Relaxed structures from a DFT study of a free-standing 0.27 nm thick (110) film of Ir (Fm-3m); 2 atomic layers

They can include metastable forms, forms that only their symmetry keeps from distorting, and reference structures, such as a clean host or a free molecule. Many lattices were held, and may come from another functional.

A film (2 Ir atoms), relaxed in PBEsol:
2
Lattice="2.724 0 0 0 3.8524 0 0 0 16.4" pbc="T T F"
Ir 1.362 1.926 7.781
Ir 0 0 8.619

A film (2 Ir atoms), relaxed in r2SCAN:
2
Lattice="2.724 0 0 0 3.8524 0 0 0 16.4" pbc="T T F"
Ir 1.362 1.926 7.778
Ir 0 0 8.622
